Relaxed structures from a DFT study of CH3C(O)NC adsorbed on Co(0001)

They can include metastable forms and reference structures, such as a clean host or a free molecule. Learned potentials proposed many of the starting structures, and made any amorphous part.

A slab (C3Co64H3NO, net moment 102.8 μB), relaxed in rev-vdW-DF2 with the first 32 atoms held:
72
Lattice="9.913 0 0 -4.9565 8.5849 0 0 0 25" pbc="T T F"
Co 0 1.431 6
Co 2.478 1.431 6
Co 4.957 1.431 6
Co 7.435 1.431 6
Co -1.239 3.577 6
Co 1.239 3.577 6
Co 3.717 3.577 6
Co 6.196 3.577 6
Co -2.478 5.723 6
Co 0 5.723 6
Co 2.478 5.723 6
Co 4.957 5.723 6
Co -3.717 7.87 6
Co -1.239 7.87 6
Co 1.239 7.87 6
Co 3.717 7.87 6
Co 1.239 0.715 8.001
Co 3.717 0.715 8.001
Co 6.196 0.715 8.001
Co 8.674 0.715 8.001
Co 0 2.862 8.001
Co 2.478 2.862 8.001
Co 4.957 2.862 8.001
Co 7.435 2.862 8.001
Co -1.239 5.008 8.001
Co 1.239 5.008 8.001
Co 3.717 5.008 8.001
Co 6.196 5.008 8.001
Co -2.478 7.154 8.001
Co 0 7.154 8.001
Co 2.478 7.154 8.001
Co 4.957 7.154 8.001
Co -0.001 1.424 10.031
Co 4.968 1.427 10.034
Co 7.448 1.428 10.043
Co -1.246 3.575 10.016
Co 6.196 3.573 10.039
Co -2.474 5.718 10.034
Co 0.006 5.715 10.032
Co 2.486 5.723 10.034
Co 4.959 5.715 10.038
Co -3.717 7.853 10.016
Co -1.236 7.865 10.03
Co 1.248 7.866 10.037
Co 3.728 7.873 10.042
Co 2.49 1.452 10.051
Co 1.27 3.563 10.053
Co 3.707 3.563 10.061
Co 1.265 0.669 11.968
Co 3.73 0.696 11.961
Co 6.218 0.712 11.977
Co -0.022 2.904 11.971
Co 4.973 2.85 11.973
Co 7.427 2.87 11.978
Co -1.236 5.008 11.969
Co 1.234 5.021 11.962
Co 3.72 5.016 11.972
Co 6.203 5.007 11.978
Co -2.472 7.149 11.967
Co 4.964 7.134 11.977
Co 0.007 7.153 11.973
Co 2.491 7.167 11.975
Co 8.677 0.71 12.086
Co 2.482 2.858 12.152
C 0.076 1.474 13.23
O 2.396 2.803 14.092
N 0.409 1.663 14.473
C 1.519 2.303 14.879
C 1.754 2.45 16.351
H 2.742 2.041 16.608
H 1.772 3.52 16.61
H 0.974 1.943 16.925

A slab (C3Co64H3NO, net moment 102.8 μB), relaxed in rev-vdW-DF2 with the first 32 atoms held:
72
Lattice="9.913 0 0 -4.9565 8.5849 0 0 0 25" pbc="T T F"
Co 0 1.431 6
Co 2.478 1.431 6
Co 4.957 1.431 6
Co 7.435 1.431 6
Co -1.239 3.577 6
Co 1.239 3.577 6
Co 3.717 3.577 6
Co 6.196 3.577 6
Co -2.478 5.723 6
Co 0 5.723 6
Co 2.478 5.723 6
Co 4.957 5.723 6
Co -3.717 7.87 6
Co -1.239 7.87 6
Co 1.239 7.87 6
Co 3.717 7.87 6
Co 1.239 0.715 8.001
Co 3.717 0.715 8.001
Co 6.196 0.715 8.001
Co 8.674 0.715 8.001
Co 0 2.862 8.001
Co 2.478 2.862 8.001
Co 4.957 2.862 8.001
Co 7.435 2.862 8.001
Co -1.239 5.008 8.001
Co 1.239 5.008 8.001
Co 3.717 5.008 8.001
Co 6.196 5.008 8.001
Co -2.478 7.154 8.001
Co 0 7.154 8.001
Co 2.478 7.154 8.001
Co 4.957 7.154 8.001
Co 0.008 1.428 10.034
Co 2.488 1.427 10.03
Co 4.962 1.423 10.033
Co 7.44 1.424 10.034
Co -1.235 3.577 10.035
Co 1.244 3.575 10.035
Co 6.21 3.571 10.029
Co -2.475 5.711 10.048
Co 0.004 5.724 10.039
Co 4.958 5.723 10.043
Co -3.709 7.863 10.03
Co -1.228 7.856 10.037
Co 1.244 7.861 10.039
Co 3.716 7.869 10.032
Co 3.726 3.585 10.052
Co 2.494 5.711 10.055
Co 4.94 7.205 11.945
Co 1.247 0.715 11.973
Co 3.712 0.7 11.969
Co 6.201 0.704 11.977
Co 8.683 0.723 11.976
Co 4.964 2.814 11.957
Co 7.455 2.828 11.963
Co 0 2.869 11.975
Co 2.473 2.852 11.968
Co 1.236 5.002 11.976
Co 6.157 4.971 12.02
Co -2.467 7.183 12.026
Co 0.02 7.155 11.987
Co 2.477 7.157 11.979
Co -1.212 4.997 12.054
Co 3.712 5.016 12.061
C -2.453 5.72 13.242
O 5.117 4.869 13.73
N -2.83 5.718 14.516
C 5.846 5.307 14.737
C 5.221 5.322 16.088
H 4.36 6.01 16.084
H 4.834 4.323 16.335
H 5.943 5.644 16.845

A slab (C3Co64H3NO, net moment 102.7 μB), relaxed in rev-vdW-DF2 with the first 32 atoms held:
72
Lattice="9.913 0 0 -4.9565 8.5849 0 0 0 25" pbc="T T F"
Co 0 1.431 6
Co 2.478 1.431 6
Co 4.957 1.431 6
Co 7.435 1.431 6
Co -1.239 3.577 6
Co 1.239 3.577 6
Co 3.717 3.577 6
Co 6.196 3.577 6
Co -2.478 5.723 6
Co 0 5.723 6
Co 2.478 5.723 6
Co 4.957 5.723 6
Co -3.717 7.87 6
Co -1.239 7.87 6
Co 1.239 7.87 6
Co 3.717 7.87 6
Co 1.239 0.715 8.001
Co 3.717 0.715 8.001
Co 6.196 0.715 8.001
Co 8.674 0.715 8.001
Co 0 2.862 8.001
Co 2.478 2.862 8.001
Co 4.957 2.862 8.001
Co 7.435 2.862 8.001
Co -1.239 5.008 8.001
Co 1.239 5.008 8.001
Co 3.717 5.008 8.001
Co 6.196 5.008 8.001
Co -2.478 7.154 8.001
Co 0 7.154 8.001
Co 2.478 7.154 8.001
Co 4.957 7.154 8.001
Co 2.489 1.433 10.038
Co 4.965 1.421 10.048
Co 7.446 1.43 10.043
Co -1.226 3.578 10.03
Co 1.246 3.57 10.039
Co 3.718 3.564 10.038
Co 6.199 3.57 10.028
Co -2.474 5.722 10.034
Co 0.007 5.717 10.033
Co 2.486 5.716 10.033
Co 4.961 5.719 10.031
Co -3.708 7.868 10.035
Co -1.23 7.871 10.033
Co 1.239 7.864 10.028
Co -0.002 1.419 10.052
Co 3.724 7.877 10.051
Co 7.46 2.913 11.943
Co 1.252 0.71 11.975
Co 6.24 0.684 12.017
Co 0.01 2.863 11.977
Co 2.467 2.863 11.986
Co 4.959 2.894 12.023
Co -1.238 5.015 11.975
Co 1.242 4.997 11.976
Co 3.73 4.993 11.971
Co 6.198 5.009 11.971
Co -0.01 7.122 11.961
Co 2.483 7.109 11.957
Co 4.974 7.143 11.968
Co -2.467 7.161 11.975
Co 3.697 0.702 12.054
Co 8.687 0.72 12.059
C 4.935 1.432 13.239
O 7.274 0.574 13.729
N 5.31 1.428 14.514
C 6.547 1.017 14.735
C 7.176 1.045 16.084
H 8.028 1.744 16.073
H 7.578 0.052 16.333
H 6.453 1.361 16.841

A slab (C3Co64H3NO, net moment 103 μB), relaxed in rev-vdW-DF2 with the first 32 atoms held:
72
Lattice="9.913 0 0 -4.9565 8.5849 0 0 0 25" pbc="T T F"
Co 0 1.431 6
Co 2.478 1.431 6
Co 4.957 1.431 6
Co 7.435 1.431 6
Co -1.239 3.577 6
Co 1.239 3.577 6
Co 3.717 3.577 6
Co 6.196 3.577 6
Co -2.478 5.723 6
Co 0 5.723 6
Co 2.478 5.723 6
Co 4.957 5.723 6
Co -3.717 7.87 6
Co -1.239 7.87 6
Co 1.239 7.87 6
Co 3.717 7.87 6
Co 1.239 0.715 8.001
Co 3.717 0.715 8.001
Co 6.196 0.715 8.001
Co 8.674 0.715 8.001
Co 0 2.862 8.001
Co 2.478 2.862 8.001
Co 4.957 2.862 8.001
Co 7.435 2.862 8.001
Co -1.239 5.008 8.001
Co 1.239 5.008 8.001
Co 3.717 5.008 8.001
Co 6.196 5.008 8.001
Co -2.478 7.154 8.001
Co 0 7.154 8.001
Co 2.478 7.154 8.001
Co 4.957 7.154 8.001
Co -0.001 1.422 10.04
Co 2.474 1.428 10.009
Co 4.975 1.424 10.043
Co 7.435 1.423 10.044
Co -1.24 3.568 10.037
Co 1.242 3.571 10.037
Co 3.723 3.572 10.028
Co 6.205 3.577 10.03
Co 0.003 5.71 10.009
Co 2.484 5.719 10.028
Co 4.963 5.72 10.036
Co 1.25 7.879 10.043
Co 3.729 7.867 10.031
Co -2.471 5.739 10.05
Co -3.694 7.855 10.052
Co -1.257 7.852 10.067
Co 1.242 0.729 11.96
Co 8.661 0.708 11.982
Co 3.722 0.772 11.978
Co 7.427 2.845 11.979
Co -0.001 2.856 11.98
Co 2.482 2.863 11.969
Co 4.964 2.878 11.972
Co -1.221 4.996 11.959
Co 1.248 5.002 11.97
Co 3.718 5.003 11.97
Co 6.2 4.999 11.963
Co 0.055 7.119 11.977
Co 2.5 7.145 11.972
Co 4.953 7.155 11.965
Co 6.173 0.699 12.109
Co -2.474 7.152 12.166
C -0.104 8.52 13.273
O -2.405 7.187 14.111
N -0.43 8.33 14.512
C -1.54 7.684 14.912
C -1.781 7.522 16.38
H -1.727 6.453 16.64
H -2.797 7.861 16.627
H -1.041 8.078 16.964

A slab (C3Co64H3NO, net moment 103.1 μB), relaxed in rev-vdW-DF2 with the first 32 atoms held:
72
Lattice="9.913 0 0 -4.9565 8.5849 0 0 0 25" pbc="T T F"
Co 0 1.431 6
Co 2.478 1.431 6
Co 4.957 1.431 6
Co 7.435 1.431 6
Co -1.239 3.577 6
Co 1.239 3.577 6
Co 3.717 3.577 6
Co 6.196 3.577 6
Co -2.478 5.723 6
Co 0 5.723 6
Co 2.478 5.723 6
Co 4.957 5.723 6
Co -3.717 7.87 6
Co -1.239 7.87 6
Co 1.239 7.87 6
Co 3.717 7.87 6
Co 1.239 0.715 8.001
Co 3.717 0.715 8.001
Co 6.196 0.715 8.001
Co 8.674 0.715 8.001
Co 0 2.862 8.001
Co 2.478 2.862 8.001
Co 4.957 2.862 8.001
Co 7.435 2.862 8.001
Co -1.239 5.008 8.001
Co 1.239 5.008 8.001
Co 3.717 5.008 8.001
Co 6.196 5.008 8.001
Co -2.478 7.154 8.001
Co 0 7.154 8.001
Co 2.478 7.154 8.001
Co 4.957 7.154 8.001
Co 0.01 1.428 10.038
Co 2.485 1.426 10.025
Co 7.444 1.423 10.023
Co -1.233 3.569 10.037
Co 3.724 3.573 10.034
Co 6.201 3.572 10.031
Co -2.474 5.72 10.028
Co 0.012 5.711 10.039
Co 2.476 5.709 10.042
Co 4.962 5.72 10.033
Co -3.709 7.868 10.031
Co -1.226 7.869 10.05
Co 1.238 7.868 10.044
Co 3.731 7.868 10.024
Co 4.958 1.426 10.054
Co 1.249 3.583 10.059
Co 2.536 7.165 11.937
Co 1.26 0.711 11.975
Co 6.2 0.732 12.036
Co 8.676 0.716 11.972
Co 0.003 2.845 11.976
Co 7.43 2.846 11.97
Co 2.493 2.851 11.976
Co 4.959 2.875 11.985
Co -1.271 4.984 11.955
Co 3.732 5.002 11.97
Co 6.192 5.003 11.97
Co -2.498 7.149 11.965
Co 0.003 7.124 12.042
Co 4.97 7.154 11.97
Co 3.727 0.718 12.072
Co 1.259 5.002 12.062
C 4.948 0.05 13.304
O 0.493 6.173 13.739
N 0.206 8.279 14.558
C 0.505 7.005 14.757
H 1.919 6.106 16.064
C 0.878 6.466 16.094
H 0.246 5.601 16.341
H 0.78 7.237 16.864
